Relaxed surfaces of ZrTe (Pnma)

Miller indices refer to the conventional cell with roughly a = 7.4 Å, b = 3.8 Å, c = 6.9 Å. A slab's termination, or an adsorbate's site, needn't be the most stable one. Unless it was free, the lattice is the bulk crystal's, which may come from another functional.

A (101) slab (12 Te and 12 Zr atoms), relaxed in r2SCAN+rVV10:
24
Lattice="3.7906 0 0 0 10.176 0 0 0 28.8737" pbc="T T F"
Te 0.948 0.555 7.483
Te 0.948 6.319 8.065
Zr 2.843 8.674 8.413
Zr 0.948 3.428 8.532
Zr 2.843 5.354 10.172
Zr 0.948 0.181 10.361
Te 2.843 2.489 10.514
Te 2.843 8.265 11.221
Te 0.948 5.326 12.542
Te 0.948 0.966 13.349
Zr 2.843 3.264 13.458
Zr 0.948 8.267 13.508
Zr 0.948 4.994 15.416
Zr 2.843 10.167 15.366
Te 2.843 7.292 15.525
Te 2.843 2.932 16.332
Te 0.948 10.169 17.653
Te 0.948 5.77 18.359
Zr 2.843 8.077 18.512
Zr 0.948 2.904 18.701
Zr 2.843 4.83 20.341
Zr 0.948 9.76 20.46
Te 2.843 1.94 20.809
Te 2.843 7.704 21.391

A (011) slab (16 Te and 16 Zr atoms), relaxed in r2SCAN+rVV10:
32
Lattice="7.4181 0 0 0 7.9304 0 0 0 27.1489" pbc="T T F"
Te 5.25 2.779 7.386
Te 5.877 6.744 7.386
Zr 7.293 1.237 8.635
Zr 3.835 5.202 8.635
Zr 3.904 0.395 8.878
Zr 7.223 4.361 8.878
Te 2.156 2.768 9.482
Te 1.553 6.733 9.482
Te 5.875 0.526 10.951
Te 5.252 4.491 10.951
Zr 0.095 2.894 11.678
Zr 3.614 6.859 11.678
Zr 3.759 2.139 12.118
Zr 7.368 6.104 12.118
Te 1.543 0.537 12.975
Te 2.166 4.502 12.975
Te 5.875 2.404 14.174
Te 5.252 6.369 14.174
Zr 3.659 0.802 15.031
Zr 0.05 4.767 15.031
Zr 7.323 0.046 15.471
Zr 3.804 4.011 15.471
Te 1.543 2.415 16.198
Te 2.166 6.38 16.198
Te 5.262 0.173 17.667
Te 5.866 4.138 17.667
Zr 3.514 2.545 18.271
Zr 0.195 6.51 18.271
Zr 0.125 1.704 18.514
Zr 3.584 5.669 18.514
Te 2.168 0.162 19.763
Te 1.541 4.127 19.763

A (111) slab (16 Te and 16 Zr atoms), relaxed in r2SCAN+rVV10:
32
Lattice="7.9304 0 0 1.8118 8.131 0 0 0 26.8222" pbc="T T F"
Zr 3.427 4.413 7.991
Te 3.395 1.66 8.343
Te 7.353 2.28 8.537
Te 9.035 5.727 8.757
Te 5.284 6.209 9.025
Zr 2.795 8.021 9
Zr 7.566 8.088 9.225
Zr 4.985 3.422 10.222
Zr 1.749 3.199 10.402
Te 1.613 0.478 11.62
Zr 8.984 6.755 11.663
Te 5.557 1.016 11.85
Te 7.366 4.321 11.96
Zr 5.762 6.711 12.074
Te 3.401 4.873 12.221
Zr 3.197 2.143 13.26
Zr 7.912 1.849 13.562
Te 9.519 7.25 14.601
Zr 7.159 5.412 14.748
Te 5.554 7.802 14.862
Te 5.551 2.975 14.972
Te 1.565 3.513 15.202
Zr 3.937 5.368 15.159
Zr 1.429 0.793 16.42
Zr 6.124 0.569 16.6
Zr 5.354 4.034 17.597
Zr 2.195 4.102 17.822
Te 7.637 5.914 17.797
Te 3.885 6.396 18.065
Te 3.755 1.712 18.285
Te 7.714 2.332 18.479
Zr 9.494 7.709 18.831

A (211) slab (20 Te and 20 Zr atoms), relaxed in r2SCAN+rVV10:
40
Lattice="7.9304 0 0 3.6236 9.9685 0 0 0 26.1936" pbc="T T F"
Te 6.759 9.331 7.441
Te 10.651 9.616 7.68
Te 7.05 3.605 8.111
Zr 4.777 1.566 8.244
Te 3.041 3.887 8.388
Zr 10.321 6.725 8.362
Zr 1.342 1.415 8.461
Zr 7.28 6.489 8.451
Te 4.862 7.119 9.918
Zr 8.722 4.637 10.402
Zr 6.489 9.55 10.402
Zr 5.434 4.284 10.581
Te 8.828 7.592 10.552
Zr 11.185 9.397 10.694
Te 5.216 1.357 10.934
Te 1.237 1.804 11.27
Te 3.09 4.841 12.445
Te 7.033 5.285 12.812
Zr 4.656 7.289 12.822
Zr 6.832 2.397 12.978
Zr 3.593 1.971 13.215
Zr 9.393 7.047 13.372
Te 7.016 9.051 13.382
Te 10.959 9.495 13.749
Te 1.258 2.563 14.924
Te 5.21 3.011 15.26
Zr 2.864 4.94 15.5
Zr 4.991 0.084 15.613
Te 5.221 6.744 15.642
Zr 7.56 4.786 15.791
Zr 5.327 9.699 15.791
Te 9.187 7.218 16.276
Zr 1.153 2.953 17.733
Zr 6.769 7.847 17.742
Te 7.384 0.481 17.805
Zr 3.728 7.611 17.832
Zr 5.648 2.802 17.949
Te 3.375 0.763 18.082
Te 3.398 4.72 18.514
Te 7.29 5.006 18.752

A (212) slab (20 Te and 20 Zr atoms), relaxed in r2SCAN+rVV10:
40
Lattice="10.176 0 0 4.7684 9.1247 0 0 0 26.1463" pbc="T T F"
Te 14.238 8.506 7.736
Zr 6.31 6.895 7.943
Te 8.81 8.1 8.157
Zr 11.535 7.907 8.825
Te 12.345 5.183 9.061
Zr 9.507 5.566 9.419
Zr 1.478 0.37 9.61
Te 6.574 4.729 9.734
Te 9.55 2.473 9.783
Zr 4.507 6.914 10.247
Te 3.827 2.018 10.471
Zr 6.687 1.927 10.787
Zr 9.548 8.451 11.169
Te 12.412 8.353 11.46
Zr 11.657 3.551 11.575
Te 6.643 7.932 12
Zr 9.959 0.883 12.213
Te 9.615 5.594 12.205
Te 3.765 5.172 12.66
Zr 6.657 5.097 12.867
Zr 4.797 2.496 13.279
Te 7.69 2.421 13.486
Te 1.839 1.998 13.941
Zr 11.672 6.71 13.934
Te 9.58 8.786 14.146
Zr 9.973 4.042 14.571
Te 13.987 8.364 14.686
Zr 6.675 8.266 14.977
Zr 4.767 5.665 15.359
Te 7.627 5.575 15.675
Zr 6.948 0.678 15.899
Te 4.881 2.863 16.412
Te 12.081 5.12 16.364
Zr 9.977 7.222 16.537
Zr 1.947 2.027 16.727
Te 9.286 2.41 17.085
Zr 4.688 8.81 17.321
Te 7.412 8.618 17.99
Zr 5.145 0.697 18.203
Te 12.161 8.211 18.41

A (210) slab (16 Te and 16 Zr atoms), relaxed in r2SCAN+rVV10:
32
Lattice="6.9658 0 0 0 10.6067 0 0 0 24.7204" pbc="T T F"
Te 4.156 0.517 7.36
Te 6.293 5.821 7.36
Zr 4.826 3.205 8.001
Zr 5.623 8.509 8.001
Te 2.804 4.805 9.072
Te 0.679 10.108 9.072
Zr 2.316 1.943 9.211
Zr 1.167 7.246 9.211
Te 6.541 2.99 10.153
Te 3.908 8.293 10.153
Zr 4.839 0.543 10.282
Zr 5.609 5.847 10.282
Zr 1.319 4.57 11.732
Zr 2.164 9.874 11.732
Te 3.007 2.084 11.977
Te 0.476 7.387 11.977
Te 6.49 0.28 12.744
Te 3.959 5.583 12.744
Zr 5.646 3.096 12.988
Zr 4.802 8.4 12.988
Zr 1.356 1.82 14.439
Zr 2.126 7.123 14.439
Te 0.425 4.677 14.568
Te 3.058 9.98 14.568
Zr 5.799 0.421 15.509
Zr 4.649 5.724 15.509
Te 4.162 2.862 15.648
Te 6.287 8.165 15.648
Zr 2.14 4.462 16.72
Zr 1.343 9.765 16.72
Te 0.673 1.846 17.36
Te 2.81 7.15 17.36

A (311) slab (24 Te and 24 Zr atoms), relaxed in r2SCAN+rVV10:
48
Lattice="7.9304 0 0 -2.4949 12.4419 0 0 0 27.7024" pbc="T T F"
Te 5.233 0.393 7.435
Te 4.872 5.938 7.726
Zr 5.233 3.017 8.358
Zr -1.578 8.031 9.038
Zr 3.326 7.878 9.216
Te 0.893 9.797 9.252
Te 4.84 10.289 9.663
Te 2.885 3.225 9.77
Zr 3.669 0.342 9.951
Zr 6.675 0.687 9.955
Te 7.143 3.572 10.276
Zr 4.643 5.47 10.722
Zr 1.449 5.208 11.229
Te -0.868 7.085 11.524
Te 1.238 0.513 11.673
Zr 2.523 10.433 11.652
Zr -0.657 10.038 11.799
Te 3.052 7.512 12.015
Te 5.169 0.88 12.334
Zr 2.812 2.786 12.709
Zr -0.362 2.5 13.056
Te 5.208 4.424 13.524
Te 4.895 10.245 13.605
Zr 0.699 7.719 13.784
Zr 5.42 7.299 13.918
Te 1.224 4.773 14.097
Te 0.911 10.594 14.178
Zr 1.045 0.076 14.646
Zr 3.306 12.233 14.994
Te 3.444 1.697 15.368
Te 3.066 7.506 15.687
Zr 6.775 4.981 15.903
Te 7.376 2.063 16.029
Zr 3.596 4.585 16.05
Te -0.944 7.934 16.178
Zr 4.669 9.81 16.473
Zr 1.475 9.548 16.981
Te -1.024 11.446 17.426
Zr 1.939 1.89 17.747
Zr 4.945 2.235 17.751
Te 3.233 11.793 17.932
Te 1.278 4.729 18.039
Te 5.226 5.222 18.45
Zr 2.792 7.14 18.486
Zr -0.233 6.988 18.664
Zr 0.886 12.001 19.344
Te 1.246 9.08 19.976
Te 3.381 2.184 20.268

A (203) slab (24 Te and 24 Zr atoms), relaxed in r2SCAN+rVV10:
48
Lattice="3.7906 0 0 0 26.2554 0 0 0 28.2258" pbc="T T F"
Te 0.948 5.578 7.609
Te 0.948 1.107 7.737
Zr 2.843 3.419 8.24
Zr 0.948 8.112 9.188
Te 0.948 10.98 9.223
Te 0.948 15.3 9.507
Zr 2.843 0.192 9.763
Zr 2.843 13.129 10.072
Zr 0.948 4.763 10.416
Te 2.843 2.655 10.958
Te 2.843 6.877 10.987
Zr 0.948 17.798 11.129
Zr 2.843 9.698 11.153
Te 0.948 20.682 11.193
Te 0.948 25.026 11.468
Zr 2.843 22.809 12.034
Zr 0.948 14.376 12.28
Te 2.843 12.204 12.795
Zr 0.948 1.616 12.898
Te 2.843 16.55 12.9
Zr 2.843 19.391 13.124
Te 0.948 9.083 13.482
Te 0.948 4.566 13.559
Zr 2.843 6.869 13.981
Zr 0.948 24.187 14.245
Te 2.843 0.235 14.667
Te 2.843 21.973 14.744
Zr 0.948 11.665 15.102
Zr 2.843 3.185 15.328
Te 0.948 14.507 15.326
Te 0.948 18.853 15.431
Zr 2.843 16.68 15.946
Zr 0.948 8.248 16.192
Te 2.843 6.031 16.758
Te 2.843 10.375 17.033
Zr 2.843 13.258 17.096
Zr 0.948 21.358 17.073
Te 0.948 24.179 17.239
Te 0.948 2.146 17.267
Zr 2.843 0.038 17.81
Zr 0.948 17.927 18.153
Zr 0.948 4.609 18.463
Te 2.843 15.757 18.719
Te 2.843 20.077 19.003
Zr 2.843 22.945 19.038
Zr 0.948 1.382 19.986
Te 2.843 3.694 20.488
Te 2.843 25.478 20.617
